Computed properties of InGeI3 (Cmcm)

The starting structure is a guess, made by putting other elements into a known structure and scaling its cell.

The DFT code relaxed the cell in HSE06, with the DFT code's soft PAW datasets, plane waves to 420 eV, Gaussian smearing of 0.02 eV. A copy was also relaxed with r2SCAN and the machine-learned potential MACE-MPA-0.

Computing times, on virtual CPUs of a shared AMD EPYC server
Method | k-points | One run
HSE06 | 6×6×2 | 60 s on 6 CPUs
r2SCAN | 6×6×2 | 73 s on 1 CPU
MACE-MPA-0 | n/a | under 1 s on 1 CPU
One run is the wall time to compute the 10-atom cell from scratch, at fixed geometry with those k-points, plus any analysis of its bands, orbitals and charges, which differs between methods.

Spin-orbit coupling is left out of the properties listed below, though the crystal holds I. The formation energy's elemental references include the I2 molecule.

Property | Method and value
Band gap (eV) | HSE06 gives 2.20, r2SCAN gives 1.78
Formation energy (eV/atom) | HSE06 gives −0.464, r2SCAN gives −0.525, MACE-MPA-0 gives −0.529
Volume per atom (Å³) | HSE06 gives 37.20, r2SCAN gives 36.87, MACE-MPA-0 gives 37.77
Bulk modulus (GPa) | MACE-MPA-0 gives 19
Harmonic-mean electron mass (m_e) | r2SCAN gives 0.328
Harmonic-mean hole mass (m_e) | r2SCAN gives 0.75

In HSE06 the gap is indirect.

At 0 K, PBEsol in a DFT program finds no imaginary vibration at the zone centre, though MACE-MPA-0 finds it unstable, with imaginary vibration at the zone centre (down to 37i cm⁻¹).

The crystal is orthorhombic (Cmcm). Its primitive cell in fractional coordinates:
a, b, c = 7.747, 7.747, 11.404 Å; α, β, γ = 90°, 90°, 147.07°
Ge 0 0 0
Ge 0 0 0.5
In 0.7389 0.2611 0.25
In 0.2611 0.7389 0.75
I 0.0639 0.9361 0.25
I 0.9361 0.0639 0.75
I 0.6341 0.3659 0.5495
I 0.3659 0.6341 0.4505
I 0.3659 0.6341 0.0495
I 0.6341 0.3659 0.9505

In has 8 I at 3.40 to 3.75 Å; Ge has 6 I at 3.00 to 3.02 Å.